Relaxed crystal structures

SrScRhS4 (R3m), relaxed in r2SCAN:
{"group": "R3m", "cell": {"a": 3.782, "c": 35.751}, "sites": [["Sr", "3a", 0, 0, 0], ["Sc", "3a", 0, 0, 0.4333], ["Rh", "3a", 0, 0, 0.5848], ["S", "3a", 0, 0, 0.1332], ["S", "3a", 0, 0, 0.2811], ["S", "3a", 0, 0, 0.7201], ["S", "3a", 0, 0, 0.8863]]}

SrScRhS4 (Pnma), relaxed in r2SCAN:
{"group": "Pnma", "cell": {"a": 11.277, "b": 3.718, "c": 13.314}, "sites": [["Sr", "4c", 0.7687, 0.25, 0.675], ["Sc", "4c", 0.4111, 0.25, 0.0991], ["Rh", "4c", 0.4536, 0.25, 0.6085], ["S", "4c", 0.1834, 0.25, 0.1472], ["S", "4c", 0.1242, 0.25, 0.4715], ["S", "4c", 0.5342, 0.25, 0.778], ["S", "4c", 0.4213, 0.25, 0.4339]]}

SrScRhS4 (Pnma), relaxed in r2SCAN:
{"group": "Pnma", "cell": {"a": 11.45, "b": 3.732, "c": 13.122}, "sites": [["Sr", "4c", 0.762, 0.25, 0.6615], ["Rh", "4c", 0.4201, 0.25, 0.0933], ["Sc", "4c", 0.4377, 0.25, 0.6139], ["S", "4c", 0.2123, 0.25, 0.157], ["S", "4c", 0.1066, 0.25, 0.4795], ["S", "4c", 0.531, 0.25, 0.7967], ["S", "4c", 0.4128, 0.25, 0.4218]]}

SrScRhS4 (P21/c), relaxed in r2SCAN:
{"group": "P2_1/c", "cell": {"a": 7.379, "b": 13.301, "c": 11.382, "beta": 90.08}, "sites": [["Sr", "4e", 0.1215, 0.6659, 0.7624], ["Sr", "4e", 0.6235, 0.6703, 0.7637], ["Sc", "4e", 0.1278, 0.1003, 0.4179], ["Rh", "4e", 0.618, 0.096, 0.417], ["Sc", "4e", 0.1375, 0.606, 0.4396], ["Rh", "4e", 0.6074, 0.6146, 0.444], ["S", "4e", 0.1391, 0.152, 0.1941], ["S", "4e", 0.6228, 0.1547, 0.2081], ["S", "4e", 0.1344, 0.4769, 0.1234], ["S", "4e", 0.6164, 0.4704, 0.1097], ["S", "4e", 0.1433, 0.7866, 0.5344], ["S", "4e", 0.6138, 0.7838, 0.529], ["S", "4e", 0.143, 0.4177, 0.4209], ["S", "4e", 0.6127, 0.4379, 0.4109]]}

SrScRhS4 (P21/m), no spin, relaxed in r2SCAN:
{"group": "P2_1/m", "cell": {"a": 11.375, "b": 3.726, "c": 13.223, "beta": 90.75}, "sites": [["Sr", "2e", 0.7716, 0.25, 0.6683], ["Sr", "2e", 0.2513, 0.25, 0.8306], ["Sc", "2e", 0.4096, 0.25, 0.0955], ["Sc", "2e", 0.4385, 0.25, 0.6095], ["Rh", "2e", 0.922, 0.25, 0.4035], ["Rh", "2e", 0.9521, 0.25, 0.8879], ["S", "2e", 0.1829, 0.25, 0.1497], ["S", "2e", 0.7117, 0.25, 0.3436], ["S", "2e", 0.1073, 0.25, 0.4826], ["S", "2e", 0.6247, 0.25, 0.0336], ["S", "2e", 0.537, 0.25, 0.7845], ["S", "2e", 0.0295, 0.25, 0.7084], ["S", "2e", 0.4084, 0.25, 0.4226], ["S", "2e", 0.9252, 0.25, 0.0658]]}

SrScRhS4 (P21/m), relaxed in r2SCAN:
{"group": "P2_1/m", "cell": {"a": 6.337, "b": 7.3, "c": 13.685, "beta": 90.28}, "sites": [["Rh", "2a", 0, 0, 0], ["Rh", "2e", 0.5031, 0.25, 0.999], ["Sc", "2c", 0, 0, 0.5], ["Sc", "2e", 0.4988, 0.25, 0.5072], ["Sr", "2e", 0.5224, 0.25, 0.2397], ["Sr", "2e", 0.1506, 0.75, 0.2383], ["S", "4f", 0.3334, 0.0004, 0.0852], ["S", "2e", 0.8383, 0.25, 0.0848], ["S", "2e", 0.8304, 0.75, 0.0862], ["S", "4f", 0.3328, 0.0036, 0.3902], ["S", "2e", 0.8275, 0.25, 0.3983], ["S", "2e", 0.833, 0.75, 0.3926]]}

SrScRhS4 (P21/m), relaxed in r2SCAN:
{"group": "P2_1/m", "cell": {"a": 6.292, "b": 3.754, "c": 13.395, "beta": 98.22}, "sites": [["Rh", "2e", 0.7514, 0.25, -0.0003], ["Sc", "2e", 0.2436, 0.25, 0.4999], ["Sr", "2e", 0.4989, 0.25, 0.2369], ["S", "2e", 0.1094, 0.25, 0.0865], ["S", "2e", 0.6154, 0.75, 0.0865], ["S", "2e", 0.8797, 0.25, 0.3924], ["S", "2e", 0.3832, 0.75, 0.389]]}

SrScRhS4 (P21/m), relaxed in r2SCAN:
{"group": "P2_1/m", "cell": {"a": 6.338, "b": 7.302, "c": 13.854, "beta": 99.43}, "sites": [["Rh", "2a", 0, 0, 0], ["Rh", "2e", 0.496, 0.25, 0.9988], ["Sc", "2d", 0.5, 0, 0.5], ["Sc", "2e", 0.002, 0.75, 0.5062], ["Sr", "2e", 0.5638, 0.25, 0.2429], ["Sr", "2e", 0.9323, 0.75, 0.2347], ["S", "4f", 0.6974, 0.002, 0.0853], ["S", "2e", 0.1935, 0.25, 0.0848], ["S", "2e", 0.202, 0.75, 0.0863], ["S", "4f", 0.7957, 0.9955, 0.3901], ["S", "2e", 0.2947, 0.25, 0.3932], ["S", "2e", 0.2917, 0.75, 0.3974]]}

SrScRhS4 (P21/m), relaxed in r2SCAN:
{"group": "P2_1/m", "cell": {"a": 6.179, "b": 7.332, "c": 7.168, "beta": 105.35}, "sites": [["Sc", "2a", 0, 0, 0], ["Rh", "2e", 0.497, 0.25, 0.9958], ["Sr", "2e", 0.6818, 0.25, 0.5104], ["S", "4f", 0.4177, 0.0005, 0.1923], ["S", "2e", 0.8847, 0.25, 0.1981], ["S", "2e", 0.8868, 0.75, 0.2075]]}

SrSc2S4 (P21/m), relaxed in r2SCAN:
{"group": "P2_1/m", "cell": {"a": 6.468, "b": 7.453, "c": 8.332, "beta": 122.01}, "sites": [["Sr", "2e", 0.3187, 0.25, 0.0056], ["Sc", "2d", 0.5, 0, 0.5], ["Sc", "2e", 0.991, 0.25, 0.4852], ["S", "2e", 0.196, 0.25, 0.2966], ["S", "2e", 0.8054, 0.25, 0.6931], ["S", "4f", 0.308, 0.0044, 0.7093]]}

SrScRhS4 (P21/m), relaxed in r2SCAN:
{"group": "P2_1/m", "cell": {"a": 6.338, "b": 7.302, "c": 27.392, "beta": 93.74}, "sites": [["Sr", "2e", 0.686, 0.25, 0.0027], ["Sr", "2e", 0.4296, 0.25, 0.2409], ["Sr", "2e", 0.0571, 0.75, 0.2367], ["Sr", "2e", 0.1871, 0.25, 0.5015], ["Rh", "4f", 0.8721, 0, 0.1194], ["Rh", "2e", 0.3755, 0.25, 0.1188], ["Rh", "2e", 0.3687, 0.75, 0.1201], ["Sc", "4f", 0.622, -0.0001, 0.3694], ["Sc", "2e", 0.1208, 0.25, 0.3663], ["Sc", "2e", 0.1229, 0.75, 0.3726], ["S", "4f", 0.5267, -0.0024, 0.0768], ["S", "2e", 0.0306, 0.25, 0.0764], ["S", "2e", 0.0241, 0.75, 0.077], ["S", "4f", 0.2172, 0.0021, 0.1621], ["S", "2e", 0.7206, 0.25, 0.1618], ["S", "2e", 0.7134, 0.75, 0.1626], ["S", "4f", 0.2714, 0.9954, 0.3145], ["S", "2e", 0.774, 0.25, 0.316], ["S", "2e", 0.7791, 0.75, 0.3181], ["S", "4f", 0.9722, 0.0043, 0.4244], ["S", "2e", 0.4655, 0.25, 0.4206], ["S", "2e", 0.4698, 0.75, 0.4229]]}

SrScRhS4 (P-1), relaxed in r2SCAN:
{"group": "P-1", "cell": {"a": 6.335, "b": 7.309, "c": 14.292, "alpha": 104.75, "beta": 98.9, "gamma": 90.07}, "sites": [["Sr", "2i", 0.1757, 0.4932, 0.2347], ["Sr", "2i", 0.1805, 0.0047, 0.7566], ["Sc", "2i", 0.2544, 0.1251, 0.5001], ["Sc", "2i", 0.2576, 0.6273, 0.5063], ["Rh", "2i", 0.2511, 0.6243, 1.0001], ["Rh", "2i", 0.255, 0.1265, 0.0016], ["S", "2i", 0.046, 0.8182, 0.3927], ["S", "2i", 0.0481, 0.323, 0.391], ["S", "2i", 0.0546, 0.3305, 0.9142], ["S", "2i", 0.055, 0.833, 0.9128], ["S", "2i", 0.445, 0.9165, 0.0845], ["S", "2i", 0.4517, 0.4181, 0.0851], ["S", "2i", 0.4562, 0.4253, 0.6062], ["S", "2i", 0.4563, 0.9307, 0.6078]]}
